Relaxed structures: CaCdAsBr

In CaCdAsBr at 1 GPa, every Br atom was replaced by Cl or I. Each began in the structure of CaCdAsBr, and the atoms and the lattice relaxed at 1 GPa within its symmetry.

CaCdAsBr (Pmm2), at 1 GPa, relaxed in r2SCAN (VASP):
{"group": "Pmm2", "cell": {"a": 4.673, "b": 5.032, "c": 5.637}, "sites": [["As", "1c", 0.5, 0, 0.3331], ["Br", "1b", 0, 0.5, 0.8198], ["Ca", "1d", 0.5, 0.5, 0.1009], ["Cd", "1a", 0, 0, 0.51]]}

CaCdAsBr (Pmm2), at 1 GPa, relaxed in AM05 (VASP):
{"group": "Pmm2", "cell": {"a": 4.622, "b": 4.964, "c": 5.791}, "sites": [["As", "1c", 0.5, 0, 0.3325], ["Br", "1b", 0, 0.5, 0.8219], ["Ca", "1d", 0.5, 0.5, 0.1008], ["Cd", "1a", 0, 0, 0.5085]]}

CaCdAsCl (Pmm2), at 1 GPa, relaxed in r2SCAN (VASP):
{"group": "Pmm2", "cell": {"a": 4.432, "b": 5.186, "c": 4.265}, "sites": [["As", "1b", 0, 0.5, 0.6232], ["Ca", "1d", 0.5, 0.5, 0.1201], ["Cd", "1a", 0, 0, 0.4758], ["Cl", "1c", 0.5, 0, 0.0171]]}

CaCdAsCl (Pmm2), at 1 GPa, relaxed in PBE (GPAW):
{"group": "Pmm2", "cell": {"a": 4.52, "b": 5.176, "c": 4.285}, "sites": [["As", "1b", 0, 0.5, 0.6309], ["Ca", "1d", 0.5, 0.5, 0.1311], ["Cd", "1a", 0, 0, 0.4644], ["Cl", "1c", 0.5, 0, 0.0098]]}

CaCdAsCl (Pmm2), at 1 GPa, relaxed in LDA (CP2K):
{"group": "Pmm2", "cell": {"a": 4.378, "b": 5.093, "c": 4.104}, "sites": [["As", "1b", 0, 0.5, 0.6369], ["Ca", "1d", 0.5, 0.5, 0.1386], ["Cd", "1a", 0, 0, 0.4634], ["Cl", "1c", 0.5, 0, 0.9972]]}

CaCdAsI (Pmm2), at 1 GPa, relaxed in r2SCAN (VASP):
{"group": "Pmm2", "cell": {"a": 4.592, "b": 4.829, "c": 6.681}, "sites": [["As", "1c", 0.5, 0, 0.3348], ["Ca", "1d", 0.5, 0.5, 0.1197], ["Cd", "1a", 0, 0, 0.4962], ["I", "1b", 0, 0.5, 0.8131]]}

CaCdAsI (Pmm2), at 1 GPa, relaxed in AM05 (VASP):
{"group": "Pmm2", "cell": {"a": 4.569, "b": 4.842, "c": 6.621}, "sites": [["As", "1c", 0.5, 0, 0.3333], ["Ca", "1d", 0.5, 0.5, 0.1209], ["Cd", "1a", 0, 0, 0.4973], ["I", "1b", 0, 0.5, 0.8124]]}

CaCdAsI (Pmm2), at 1 GPa, relaxed in LDA (CP2K):
{"group": "Pmm2", "cell": {"a": 4.513, "b": 4.763, "c": 6.493}, "sites": [["As", "1c", 0.5, 0, 0.3326], ["Ca", "1d", 0.5, 0.5, 0.1191], ["Cd", "1a", 0, 0, 0.5023], ["I", "1b", 0, 0.5, 0.8098]]}
